Relaxed point defects in HfSiO4 (I41/a)

Each is one defect in a periodic cell, named by the atoms that it adds and removes. Nearby atoms may have rearranged, and its site needn't be the most stable one. Unless it was free, the lattice is the bulk crystal's, which may come from another functional.

One interstitial Ag atom (AgHf18O72Si18, charge +1), loosely relaxed in r2SCAN:
109
Lattice="0 0 -10.4609 -7.0799 -7.0799 -5.2304 -7.0799 7.0799 -5.2304" pbc="T T T"
O -10.078 2.227 -17.882
O -10.186 -2.419 -17.801
O -13.373 0.033 -17.785
Si -9.426 -1.185 -17.005
Hf -11.793 1.21 -16.969
O -8.204 -1.935 -16.172
O -10.675 -0.451 -16.207
Ag -9.517 3.717 -15.499
O -8.213 -4.305 -15.183
O -10.668 -2.808 -15.2
O -12.936 0.372 -15.189
O -8.189 0.402 -15.194
O -10.721 1.816 -15.158
O -8.055 5.261 -15.079
Hf -7.045 -5.877 -14.359
Si -9.448 -3.562 -14.375
Hf -11.769 -1.176 -14.382
Si -9.432 1.106 -14.364
Hf -7.08 -1.237 -14.344
Hf -6.92 3.522 -14.349
O -8.708 -2.33 -13.564
O -5.49 -0.073 -13.551
O -8.661 2.382 -13.619
O -5.422 -4.767 -13.515
O -10.166 -0.107 -13.549
O -5.429 4.675 -13.543
O -7.858 -4.768 -12.604
O -11.056 -2.329 -12.589
O -6.379 -2.342 -12.572
O -7.838 -0.065 -12.569
O -3.109 -0.064 -12.586
O -12.52 -0.042 -12.576
O -11.045 2.424 -12.592
O -6.313 2.406 -12.578
O -7.816 4.664 -12.583
Si -7.133 -3.557 -11.753
Hf -9.452 -1.218 -11.769
Hf -4.761 -1.212 -11.758
Si -11.794 1.207 -11.776
Si -7.069 1.163 -11.776
Si -2.355 1.154 -11.768
Hf -9.432 3.539 -11.781
Hf -4.665 3.513 -11.757
Si -7.082 5.897 -11.757
O -4.237 -2.932 -11.062
O -10.567 0.434 -10.97
O -1.116 0.424 -10.952
O -8.297 1.935 -10.976
O -6.068 -4.434 -10.856
O -8.365 -2.815 -10.948
O -5.858 0.436 -10.935
O -3.583 1.893 -10.939
O -5.908 5.071 -10.907
O -10.561 -1.927 -9.959
O -3.555 -0.473 -9.964
O -12.991 -0.402 -9.958
O -8.351 -0.434 -9.968
O -10.564 2.784 -9.971
O -5.807 2.764 -9.984
O -8.31 4.347 -10.026
O -8.381 -5.177 -9.935
O -5.994 -1.897 -9.931
Si -6.983 3.68 -9.342
Si -7.096 -5.915 -9.195
Hf -4.931 -3.509 -9.17
Hf -9.501 1.118 -9.241
Hf -4.706 1.153 -9.166
Hf -9.457 -3.556 -9.142
Si -11.784 -1.176 -9.15
Si -7.169 -1.16 -9.096
Si -2.311 -1.1 -9.077
O -7.881 2.499 -8.451
O -6.298 4.79 -8.355
O -6.378 -4.713 -8.31
O -7.871 -2.422 -8.304
O -3.111 -2.338 -8.283
O -11.032 0.044 -8.337
O -6.354 0.069 -8.334
O -1.593 0.129 -8.299
O -3.133 2.299 -8.339
O -8.636 0.022 -7.366
O -5.473 2.279 -7.357
O -8.646 4.792 -7.365
O -8.712 -4.668 -7.321
O -5.495 -2.429 -7.348
O -3.984 0.035 -7.348
Si -8.788 3.185 -7.217
Si -4.669 -1.242 -6.554
Si -4.725 3.518 -6.55
Hf -7.113 -3.565 -6.508
Hf -6.899 0.978 -6.49
Hf -2.37 1.2 -6.523
Hf -7.017 5.962 -6.53
O -7.837 2.687 -5.976
O -5.943 -5.153 -5.71
O -3.459 -1.956 -5.73
O -5.872 -0.535 -5.664
O -1.226 -0.405 -5.734
O -3.506 2.782 -5.721
O -5.906 4.309 -5.703
O -5.967 -2.841 -4.704
O -3.49 0.41 -4.726
O -5.885 1.881 -4.717
Si -4.702 -3.536 -3.907
Hf -2.366 -1.149 -3.928
Si -4.692 1.134 -3.871
O -3.95 -2.294 -3.145
O -0.742 -0.053 -3.105
O -3.964 2.391 -3.082

One interstitial Ag atom (AgHf18O72Si18, charge +3, atomic moments summing to 1.9 μB), loosely relaxed in r2SCAN:
109
Lattice="0 0 -10.4609 -7.0799 -7.0799 -5.2304 -7.0799 7.0799 -5.2304" pbc="T T T"
O -10.127 -2.329 -17.864
O -13.416 0.044 -17.83
O -10.233 2.315 -17.814
Si -9.403 -1.137 -16.994
Hf -11.843 1.186 -17.02
Si -9.452 3.53 -17.019
O -8.207 -1.951 -16.199
O -10.624 -0.406 -16.152
O -8.225 2.793 -16.18
O -8.251 5.212 -15.264
O -8.212 -4.305 -15.229
O -10.708 -2.816 -15.211
O -12.931 0.416 -15.216
O -8.263 0.411 -15.169
O -10.758 1.97 -15.232
Hf -7.083 3.787 -14.473
Hf -7.083 -5.902 -14.404
Si -9.478 -3.614 -14.431
Hf -7.135 -1.443 -14.422
Hf -11.807 -1.174 -14.388
Si -9.597 1.185 -14.447
O -5.466 -4.801 -13.595
O -8.746 -2.415 -13.606
O -10.195 -0.036 -13.551
O -5.384 -0.002 -13.623
O -8.749 2.424 -13.638
O -5.44 4.714 -13.603
Ag -7.117 1.151 -13.516
O -6.289 -2.416 -12.655
O -7.825 -4.795 -12.6
O -11.066 -2.316 -12.594
O -7.739 -0.506 -12.557
O -3.111 -0.054 -12.573
O -12.539 -0.034 -12.61
O -11.043 2.421 -12.593
O -7.837 4.698 -12.632
O -6.268 2.647 -12.34
Si -7.094 -3.567 -11.784
Hf -9.471 -1.195 -11.767
Hf -4.736 -1.175 -11.777
Si -11.794 1.189 -11.781
Si -2.376 1.203 -11.777
Hf -9.503 3.592 -11.768
Hf -4.544 3.688 -11.814
Si -7.066 5.897 -11.776
O -5.866 -4.286 -10.957
O -8.318 -2.799 -10.984
O -3.583 -2.748 -10.996
O -1.139 0.453 -10.979
Si -6.759 1.8 -11.024
O -8.354 1.931 -10.968
O -5.824 5.139 -10.977
O -10.591 0.43 -10.945
O -5.81 0.51 -10.885
O -3.593 1.967 -10.946
O -8.298 -5.147 -9.995
O -10.567 -1.938 -9.99
O -5.867 -1.886 -10.017
O -13.039 -0.428 -9.991
O -3.608 -0.428 -9.965
O -10.562 2.802 -9.976
O -8.341 4.311 -9.975
O -8.339 -0.408 -9.936
O -6.062 2.748 -9.863
Si -7.075 -5.901 -9.182
Hf -9.385 -3.519 -9.195
Hf -4.77 -3.496 -9.179
Si -7.093 -1.155 -9.171
Si -2.386 -1.162 -9.153
Si -11.777 -1.146 -9.201
Hf -4.66 1.119 -9.071
Hf -9.494 1.165 -9.148
Si -7.25 3.646 -8.955
O -6.329 -4.672 -8.362
O -7.801 -2.411 -8.369
O -3.104 -2.424 -8.366
O -1.623 0.056 -8.355
O -11.049 0.048 -8.337
O -6.335 0.064 -8.335
O -7.901 2.298 -8.296
O -3.122 2.281 -8.331
O -6.317 4.816 -8.334
O -8.703 -4.653 -7.375
O -5.474 -2.401 -7.377
O -8.626 4.694 -7.431
O -3.977 0.045 -7.349
O -8.674 0.088 -7.323
O -5.496 2.332 -7.34
Hf -7.071 -3.584 -6.59
Hf -7.077 1.193 -6.568
Hf -2.32 1.169 -6.551
Hf -7.076 5.988 -6.581
Si -4.758 -1.174 -6.538
Si -4.725 3.556 -6.535
O -5.961 -5.165 -5.757
O -3.511 -1.911 -5.738
O -5.974 -0.416 -5.719
O -1.22 -0.444 -5.736
O -3.528 2.763 -5.713
O -5.973 4.33 -5.749
O -5.912 -2.846 -4.782
O -3.422 0.439 -4.772
O -5.918 2.004 -4.701
Si -4.583 1.252 -3.999
Si -4.7 -3.557 -3.905
Hf -2.369 -1.164 -3.937
O -3.975 -2.284 -3.126
O -0.754 -0.04 -3.127
O -3.935 2.456 -3.112

One interstitial Ag atom (AgHf18O72Si18, charge -1), loosely relaxed in r2SCAN:
109
Lattice="0 0 -10.4609 -7.0799 -7.0799 -5.2304 -7.0799 7.0799 -5.2304" pbc="T T T"
O -13.431 0.063 -17.841
O -10.184 2.347 -17.822
O -10.105 -2.4 -17.712
Hf -11.846 1.213 -17.045
Si -9.411 3.563 -17.023
Si -9.477 -1.118 -16.716
O -11.086 -0.529 -16.475
O -8.136 2.862 -16.257
O -8.079 -2.015 -16.231
O -8.172 -4.299 -15.19
O -10.671 -2.821 -15.199
O -12.986 0.419 -15.223
O -10.767 1.874 -15.225
O -8.236 5.196 -15.224
O -9.472 -0.575 -15.027
Ag -7.416 1.046 -14.514
Hf -7.041 -5.903 -14.424
Si -9.432 -3.578 -14.394
Hf -7.126 -1.433 -14.432
Hf -11.752 -1.128 -14.43
Si -9.615 1.061 -14.381
Hf -7.078 3.729 -14.394
O -5.462 -4.751 -13.603
O -5.416 -0.031 -13.599
O -8.826 2.606 -13.619
O -5.412 4.701 -13.551
O -8.699 -2.421 -13.488
O -10.461 0.292 -13.166
O -7.806 -4.769 -12.561
O -6.317 -2.323 -12.613
O -11.041 -2.245 -12.567
O -12.635 -0.059 -12.587
O -3.106 -0.028 -12.595
O -6.358 2.413 -12.592
O -7.823 4.74 -12.636
O -11.089 2.562 -12.525
O -7.826 -0.097 -12.434
Si -11.691 1.134 -11.888
Si -7.088 -3.52 -11.763
Hf -4.706 -1.168 -11.795
Si -2.337 1.192 -11.785
Hf -9.43 3.575 -11.795
Hf -4.674 3.588 -11.773
Si -7.073 5.929 -11.764
Hf -9.456 -1.157 -11.678
Si -7.067 1.196 -11.691
O -5.858 -4.247 -10.95
O -3.567 -2.787 -10.964
O -1.116 0.435 -10.978
O -5.803 0.45 -10.96
O -8.323 1.947 -10.956
O -3.551 1.951 -10.962
O -8.274 -2.741 -10.923
O -5.938 5.084 -10.933
O -10.59 0.435 -10.841
O -8.298 -5.108 -9.96
O -5.824 -1.893 -9.993
O -3.583 -0.399 -10.008
O -10.498 2.822 -9.951
O -5.84 2.773 -9.998
O -8.298 4.312 -9.993
O -10.544 -1.917 -9.923
O -13.049 -0.463 -9.947
O -8.316 -0.408 -9.875
Si -7.088 -5.887 -9.159
Hf -4.696 -3.506 -9.171
Si -2.368 -1.121 -9.166
Hf -4.689 1.2 -9.18
Si -7.048 3.574 -9.201
Hf -9.389 -3.495 -9.101
Si -7.054 -1.186 -9.146
Si -11.771 -1.129 -9.144
Hf -9.448 1.209 -9.118
O -6.287 -4.676 -8.371
O -7.773 -2.432 -8.36
O -11.052 0.126 -8.38
O -6.312 0.072 -8.371
O -1.604 0.099 -8.379
O -7.806 2.343 -8.38
O -3.09 2.288 -8.358
O -6.3 4.789 -8.378
O -3.139 -2.312 -8.346
O -8.63 -4.68 -7.357
O -5.464 -2.365 -7.409
O -3.947 0.091 -7.376
O -5.414 2.373 -7.403
O -8.697 4.805 -7.387
O -8.708 0.105 -7.146
Hf -6.998 1.206 -6.654
Hf -6.986 -3.587 -6.573
Si -4.691 -1.161 -6.585
Hf -2.335 1.214 -6.55
Hf -7.075 5.918 -6.581
Si -4.689 3.577 -6.532
O -5.888 -5.207 -5.77
O -3.471 -1.896 -5.751
O -5.898 -0.414 -5.776
O -3.411 2.854 -5.764
O -1.234 -0.408 -5.747
O -5.934 4.341 -5.744
O -5.858 -2.835 -4.808
O -5.677 2.082 -4.795
O -3.401 0.464 -4.741
Si -4.664 -3.55 -3.937
Hf -2.34 -1.183 -3.95
Si -4.593 1.197 -3.902
O -3.967 -2.29 -3.125
O -0.777 -0.036 -3.135
O -3.893 2.429 -3.056

One interstitial Ag atom (AgHf18O72Si18, charge -3, atomic moments summing to 1.7 μB), loosely relaxed in r2SCAN:
109
Lattice="0 0 -10.4609 -7.0799 -7.0799 -5.2304 -7.0799 7.0799 -5.2304" pbc="T T T"
O -10.124 -2.436 -17.842
O -13.44 0.05 -17.813
O -10.136 2.246 -17.714
Si -9.406 -1.199 -17.021
Hf -11.804 1.149 -16.977
Si -9.413 3.497 -16.854
O -10.685 -0.519 -16.253
O -8.192 -1.974 -16.215
O -8.233 0.354 -15.295
O -8.214 -4.307 -15.214
O -10.655 -2.764 -15.199
O -13.115 0.295 -15.234
O -8.208 5.34 -15.157
O -11.013 1.543 -15.119
Ag -9.415 3.433 -14.484
Hf -7.051 -5.88 -14.379
Si -9.442 -3.55 -14.406
Hf -7.073 -1.224 -14.424
Hf -11.789 -1.134 -14.383
Si -9.427 1.154 -14.392
Hf -6.872 3.45 -14.355
O -8.667 -2.355 -13.598
O -10.111 -0.135 -13.555
O -5.506 -0.039 -13.595
O -5.455 -4.783 -13.544
O -5.411 4.753 -13.513
O -8.188 1.782 -13.261
O -7.845 -4.765 -12.603
O -6.302 -2.401 -12.646
O -11.036 -2.313 -12.612
O -12.544 -0.07 -12.583
O -3.164 -0.004 -12.609
O -7.804 4.655 -12.551
O -11.054 2.394 -12.523
O -6.171 2.467 -12.526
O -7.728 -0.336 -12.45
Si -7.172 1.202 -11.941
Si -7.092 -3.551 -11.793
Hf -9.428 -1.198 -11.772
Hf -4.807 -1.135 -11.792
Si -11.802 1.158 -11.756
Si -2.386 1.194 -11.787
Hf -4.691 3.608 -11.761
Hf -9.408 3.507 -11.714
Si -7.085 5.899 -11.74
O -3.846 -2.77 -11.131
O -8.32 -2.82 -10.975
O -10.575 0.404 -10.952
O -5.906 0.517 -10.994
O -1.14 0.465 -10.99
O -3.583 1.991 -10.979
O -5.948 -4.352 -10.931
O -8.295 1.909 -10.888
O -5.844 5.155 -10.938
O -3.601 -0.304 -10.052
O -8.348 -5.176 -9.951
O -10.552 -1.932 -9.96
O -5.917 -1.874 -10.047
O -13.013 -0.404 -9.965
O -8.369 -0.456 -9.932
O -10.58 2.759 -9.899
O -5.808 2.864 -9.943
O -8.276 4.312 -9.915
Hf -4.886 -3.564 -9.2
Hf -9.437 -3.537 -9.17
Si -11.776 -1.154 -9.171
Si -7.108 -1.171 -9.178
Si -2.386 -0.961 -9.169
Hf -4.776 1.239 -9.204
Si -7.146 -5.96 -9.142
Hf -9.415 1.185 -9.135
Si -7.06 3.539 -9.119
O -7.797 -2.45 -8.381
O -6.304 0.025 -8.373
O -7.796 2.258 -8.402
O -3.13 2.33 -8.371
O -6.374 -4.792 -8.292
O -11.039 0.06 -8.343
O -1.628 0.212 -8.347
O -6.339 4.781 -8.292
O -3.305 -1.932 -8.202
O -8.706 -4.665 -7.365
O -5.508 -2.47 -7.369
O -8.656 0.003 -7.387
O -5.462 2.357 -7.397
O -4.019 0.193 -7.3
O -8.755 4.784 -7.288
Si -4.636 -1.228 -6.665
Hf -7.073 -3.58 -6.551
Hf -7.012 1.129 -6.561
Si -4.707 3.553 -6.563
Hf -2.376 1.196 -6.54
Hf -7.113 5.873 -6.516
O -7.821 2.833 -5.991
O -5.89 -0.529 -5.768
O -1.288 -0.448 -5.759
O -3.478 2.801 -5.755
O -5.959 -5.181 -5.712
O -3.495 -1.969 -5.713
O -5.841 4.346 -5.672
O -5.863 1.842 -4.793
O -5.981 -2.859 -4.74
O -3.448 0.407 -4.725
Si -4.733 -3.54 -3.905
Hf -2.388 -1.223 -3.914
Si -4.668 1.145 -3.926
O -4.005 -2.268 -3.171
O -3.944 2.42 -3.163
O -0.807 -0.087 -3.073

One interstitial Ag atom (AgHf18O72Si18, charge -2, atomic moments summing to 0.9 μB), loosely relaxed in r2SCAN:
109
Lattice="0 0 -10.4609 -7.0799 -7.0799 -5.2304 -7.0799 7.0799 -5.2304" pbc="T T T"
O -13.426 0.061 -17.833
O -10.195 2.349 -17.834
O -10.097 -2.388 -17.704
Hf -11.836 1.207 -17.033
Si -9.427 3.575 -17.039
Si -9.462 -1.112 -16.702
O -11.063 -0.52 -16.439
O -8.151 2.875 -16.302
O -8.075 -2.034 -16.248
O -8.288 5.191 -15.277
O -8.17 -4.293 -15.173
O -10.671 -2.816 -15.187
O -12.975 0.424 -15.209
O -10.75 1.879 -15.229
O -9.393 -0.566 -15.024
Ag -7.34 1.063 -14.54
Hf -7.04 -5.912 -14.422
Si -9.44 -3.586 -14.383
Hf -7.177 -1.438 -14.438
Hf -11.75 -1.123 -14.41
Hf -7.089 3.675 -14.408
Si -9.564 1.115 -14.349
O -5.466 -4.748 -13.599
O -5.388 -0.009 -13.594
O -8.735 -2.432 -13.456
O -8.944 2.581 -13.534
O -5.385 4.686 -13.519
O -10.47 0.287 -13.187
O -7.803 -4.771 -12.557
O -6.321 -2.322 -12.611
O -11.058 -2.248 -12.554
O -12.64 -0.073 -12.574
O -3.094 -0.028 -12.591
O -6.349 2.414 -12.569
O -7.844 4.732 -12.632
O -11.152 2.572 -12.495
O -7.845 -0.089 -12.441
Si -11.705 1.125 -11.882
Si -7.084 -3.52 -11.761
Hf -4.716 -1.154 -11.807
Si -2.335 1.199 -11.785
Hf -9.447 3.566 -11.793
Hf -4.678 3.597 -11.779
Si -7.077 5.913 -11.779
Hf -9.463 -1.166 -11.68
Si -7.078 1.198 -11.701
O -3.593 -2.784 -10.987
O -5.819 0.447 -10.959
O -1.117 0.445 -10.974
O -3.552 1.955 -10.964
O -5.857 -4.255 -10.949
O -8.261 -2.736 -10.914
O -8.321 1.943 -10.938
O -5.937 5.088 -10.933
O -10.588 0.437 -10.848
O -8.291 -5.107 -9.958
O -5.823 -1.895 -9.998
O -3.593 -0.392 -10.013
O -5.833 2.782 -9.994
O -8.299 4.312 -9.997
O -10.548 -1.919 -9.918
O -13.053 -0.477 -9.929
O -8.321 -0.414 -9.873
O -10.503 2.82 -9.947
Si -7.086 -5.89 -9.157
Hf -4.687 -3.512 -9.172
Si -7.051 -1.186 -9.151
Si -2.373 -1.127 -9.184
Hf -4.692 1.203 -9.185
Si -7.047 3.578 -9.207
Hf -9.38 -3.489 -9.095
Si -11.78 -1.148 -9.121
Hf -9.448 1.205 -9.118
O -6.292 -4.674 -8.372
O -7.768 -2.43 -8.362
O -3.16 -2.298 -8.354
O -11.053 0.119 -8.373
O -6.313 0.077 -8.381
O -1.602 0.087 -8.384
O -7.807 2.345 -8.391
O -3.088 2.27 -8.361
O -6.31 4.796 -8.381
O -5.471 -2.352 -7.422
O -3.949 0.098 -7.378
O -5.409 2.381 -7.419
O -8.713 4.81 -7.414
O -8.623 -4.673 -7.35
O -8.704 0.11 -7.148
Hf -6.998 1.228 -6.665
Hf -6.968 -3.593 -6.57
Si -4.697 -1.155 -6.591
Hf -2.329 1.207 -6.554
Hf -7.091 5.902 -6.563
Si -4.69 3.561 -6.507
O -5.906 -5.232 -5.751
O -3.476 -1.89 -5.757
O -5.906 -0.408 -5.793
O -3.369 2.865 -5.782
O -1.222 -0.407 -5.747
O -5.937 4.342 -5.749
O -5.575 2.079 -4.862
O -5.848 -2.84 -4.832
O -3.37 0.461 -4.746
Hf -2.336 -1.185 -3.956
Si -4.673 -3.547 -3.94
Si -4.558 1.2 -3.911
O -3.975 -2.285 -3.135
O -0.776 -0.035 -3.133
O -3.868 2.426 -3.053

One interstitial Ag atom (AgHf18O72Si18, atomic moments summing to 0.8 μB), loosely relaxed in r2SCAN:
109
Lattice="0 0 -10.4609 -7.0799 -7.0799 -5.2304 -7.0799 7.0799 -5.2304" pbc="T T T"
O -10.095 2.183 -17.857
O -10.19 -2.424 -17.809
O -13.393 0.043 -17.805
Si -9.429 -1.193 -17.011
Hf -11.791 1.197 -16.973
O -8.205 -1.939 -16.178
O -10.667 -0.454 -16.209
Ag -9.489 3.714 -15.389
O -8.211 -4.295 -15.189
O -10.671 -2.808 -15.208
O -12.949 0.368 -15.199
O -8.199 0.398 -15.191
O -10.756 1.784 -15.134
O -8.011 5.39 -15.094
Hf -7.053 -5.886 -14.368
Si -9.449 -3.556 -14.382
Hf -11.781 -1.186 -14.393
Si -9.45 1.087 -14.356
Hf -6.964 3.485 -14.392
Hf -7.076 -1.233 -14.346
O -8.701 -2.333 -13.568
O -5.48 -0.084 -13.554
O -5.445 4.688 -13.552
O -5.427 -4.773 -13.522
O -10.17 -0.137 -13.549
O -8.686 2.297 -13.523
O -7.856 -4.764 -12.605
O -11.049 -2.333 -12.599
O -6.366 -2.348 -12.574
O -7.826 -0.09 -12.552
O -3.109 -0.058 -12.586
O -12.522 -0.035 -12.585
O -11.065 2.438 -12.581
O -6.318 2.393 -12.583
O -7.825 4.657 -12.586
Si -7.127 -3.557 -11.757
Hf -9.456 -1.216 -11.771
Hf -4.754 -1.212 -11.751
Si -11.797 1.204 -11.77
Si -7.077 1.161 -11.774
Si -2.365 1.172 -11.78
Hf -9.42 3.522 -11.776
Hf -4.699 3.528 -11.777
Si -7.081 5.892 -11.775
O -4.198 -2.916 -11.038
O -8.358 -2.814 -10.952
O -10.556 0.443 -10.977
O -1.112 0.47 -10.973
O -3.595 1.908 -10.953
O -6.053 -4.425 -10.864
O -5.855 0.437 -10.938
O -8.285 1.924 -10.939
O -5.874 5.104 -10.947
O -10.558 -1.927 -9.963
O -3.559 -0.454 -9.964
O -12.95 -0.365 -9.981
O -8.359 -0.442 -9.964
O -10.562 2.78 -9.962
O -5.838 2.771 -9.978
O -8.296 4.338 -10.028
O -8.377 -5.173 -9.947
O -5.993 -1.899 -9.935
Si -7.022 3.638 -9.278
Si -7.097 -5.913 -9.203
Hf -4.923 -3.513 -9.17
Si -11.79 -1.183 -9.156
Hf -9.498 1.12 -9.216
Hf -4.708 1.169 -9.173
Hf -9.464 -3.554 -9.149
Si -7.169 -1.162 -9.103
Si -2.298 -1.078 -9.093
O -6.353 0.073 -8.354
O -7.93 2.499 -8.396
O -6.295 4.787 -8.368
O -6.384 -4.709 -8.32
O -7.869 -2.424 -8.309
O -3.104 -2.306 -8.268
O -11.032 0.028 -8.331
O -1.618 0.16 -8.291
O -3.129 2.304 -8.348
O -5.496 -2.426 -7.352
O -8.634 0.005 -7.372
O -5.464 2.286 -7.385
O -8.617 4.808 -7.396
O -8.72 -4.652 -7.335
O -3.998 0.045 -7.338
Si -8.845 3.208 -7.096
Si -4.664 -1.247 -6.552
Si -4.728 3.52 -6.56
Hf -7.113 -3.565 -6.512
Hf -6.898 0.972 -6.506
Hf -2.372 1.197 -6.526
Hf -7.031 5.964 -6.526
O -7.738 2.675 -5.987
O -5.946 -5.143 -5.717
O -3.457 -1.965 -5.725
O -5.871 -0.549 -5.664
O -1.225 -0.412 -5.74
O -3.504 2.784 -5.732
O -5.889 4.328 -5.715
O -5.963 -2.84 -4.701
O -3.474 0.405 -4.723
O -5.866 1.85 -4.745
Si -4.702 -3.54 -3.904
Hf -2.353 -1.165 -3.925
Si -4.687 1.125 -3.881
O -3.941 -2.307 -3.135
O -0.745 -0.041 -3.109
O -3.965 2.388 -3.093

One interstitial Ag atom (AgHf18O72Si18, charge +2, atomic moments summing to 0.9 μB), loosely relaxed in r2SCAN:
109
Lattice="0 0 -10.4609 -7.0799 -7.0799 -5.2304 -7.0799 7.0799 -5.2304" pbc="T T T"
O -10.081 2.245 -17.876
O -10.18 -2.417 -17.8
O -13.374 0.027 -17.781
Si -9.422 -1.183 -17.005
Hf -11.807 1.184 -16.992
O -8.2 -1.933 -16.171
O -10.675 -0.449 -16.207
Ag -9.532 3.535 -15.408
O -8.215 -4.305 -15.184
O -10.667 -2.804 -15.194
O -12.913 0.402 -15.185
O -8.169 0.389 -15.205
O -10.664 1.816 -15.169
O -8.214 5.17 -15.149
Hf -7.05 -5.876 -14.363
Si -9.445 -3.557 -14.369
Hf -11.783 -1.186 -14.38
Hf -7.06 -1.248 -14.347
Si -9.387 1.051 -14.338
Hf -6.87 3.524 -14.339
O -8.644 2.39 -13.653
O -8.696 -2.33 -13.558
O -5.422 -4.773 -13.519
O -10.18 -0.118 -13.549
O -5.483 -0.066 -13.549
O -5.418 4.681 -13.531
O -7.838 -4.771 -12.595
O -11.059 -2.332 -12.588
O -6.356 -2.327 -12.558
O -3.111 -0.055 -12.584
O -12.531 -0.049 -12.576
O -7.857 -0.036 -12.599
O -11.045 2.419 -12.597
O -6.311 2.415 -12.582
O -7.821 4.67 -12.606
Si -7.115 -3.551 -11.751
Hf -9.454 -1.228 -11.765
Hf -4.756 -1.167 -11.76
Si -11.802 1.203 -11.78
Si -7.076 1.174 -11.784
Si -2.353 1.158 -11.761
Hf -4.652 3.516 -11.751
Hf -9.446 3.553 -11.77
Si -7.094 5.894 -11.762
O -4.124 -2.862 -10.971
O -10.583 0.424 -10.97
O -1.117 0.416 -10.951
O -8.31 1.944 -10.997
O -5.994 -4.384 -10.876
O -8.351 -2.812 -10.949
O -5.868 0.442 -10.947
O -3.582 1.898 -10.936
O -5.928 5.067 -10.893
O -10.561 -1.928 -9.96
O -3.582 -0.451 -9.962
O -8.347 -0.426 -9.982
O -10.564 2.786 -9.974
O -5.806 2.766 -9.993
O -8.321 4.352 -10.034
O -8.353 -5.169 -9.944
O -5.988 -1.888 -9.934
O -13.046 -0.445 -9.943
Si -6.98 3.693 -9.369
Hf -9.508 1.115 -9.254
Si -7.093 -5.922 -9.183
Si -11.787 -1.175 -9.16
Hf -4.709 1.17 -9.159
Hf -9.449 -3.554 -9.142
Hf -4.963 -3.475 -9.12
Si -7.172 -1.153 -9.101
Si -2.366 -1.097 -9.068
O -7.876 2.495 -8.481
O -6.309 4.785 -8.352
O -6.382 -4.714 -8.301
O -7.866 -2.419 -8.308
O -3.149 -2.334 -8.27
O -11.046 0.051 -8.35
O -6.352 0.071 -8.336
O -1.582 0.103 -8.314
O -3.122 2.298 -8.334
O -8.642 0.028 -7.372
O -3.971 0.033 -7.353
O -5.472 2.28 -7.355
O -8.67 4.788 -7.36
O -8.711 -4.671 -7.322
O -5.507 -2.423 -7.332
Si -8.774 3.185 -7.258
Hf -7.121 -3.566 -6.497
Si -4.668 -1.234 -6.55
Hf -6.896 0.975 -6.499
Hf -2.36 1.205 -6.522
Si -4.723 3.517 -6.546
Hf -7.035 5.955 -6.543
O -7.838 2.699 -6.001
O -5.946 -5.163 -5.706
O -3.466 -1.952 -5.718
O -5.865 -0.524 -5.661
O -1.228 -0.404 -5.734
O -3.5 2.783 -5.718
O -5.906 4.307 -5.692
O -5.965 -2.844 -4.701
O -3.481 0.421 -4.725
O -5.886 1.885 -4.716
Si -4.701 -3.539 -3.902
Hf -2.377 -1.148 -3.928
Si -4.685 1.14 -3.873
O -3.954 -2.299 -3.13
O -0.742 -0.063 -3.109
O -3.964 2.399 -3.081
